Relaxed surfaces of ScNbO4 (Cmcm)

Miller indices refer to the conventional cell with roughly a = 6.6 Å, b = 6.9 Å, c = 6.3 Å. A slab's termination, or an adsorbate's site, needn't be the most stable one. Unless it was free, the lattice is the bulk crystal's, which may come from another functional.

A (010) slab (6 Nb, 24 O and 6 Sc atoms), relaxed in r2SCAN:
36
Lattice="6.3045 0 0 0 6.5967 0 0 0 24.3701" pbc="T T F"
O 3.09 6.594 7.433
O 6.242 6.594 7.434
O 1.6 1.981 8.585
O 4.752 1.981 8.584
O 1.6 4.611 8.585
O 4.752 4.611 8.584
Nb 1.346 6.594 8.586
Nb 4.498 6.594 8.585
Sc 0.017 3.296 8.828
Sc 3.17 3.296 8.832
O 0.121 6.594 10.042
O 3.273 6.594 10.042
O 0.035 3.296 10.866
O 3.185 3.296 10.869
O 1.686 1.387 12.165
O 4.839 1.387 12.166
Nb 1.444 3.296 12.161
Nb 4.597 3.296 12.17
O 1.686 5.205 12.165
O 4.839 5.205 12.166
Sc 0.103 6.594 12.166
Sc 3.255 6.594 12.165
O 0.033 3.296 13.462
O 3.187 3.296 13.465
O 0.121 6.594 14.289
O 3.274 6.594 14.289
Sc 0.017 3.296 15.499
Sc 3.169 3.296 15.503
O 1.599 1.981 15.747
O 4.752 1.981 15.746
O 1.599 4.611 15.747
O 4.752 4.611 15.746
Nb 1.346 6.594 15.746
Nb 4.498 6.594 15.745
O 3.09 6.594 16.897
O 6.243 6.594 16.898
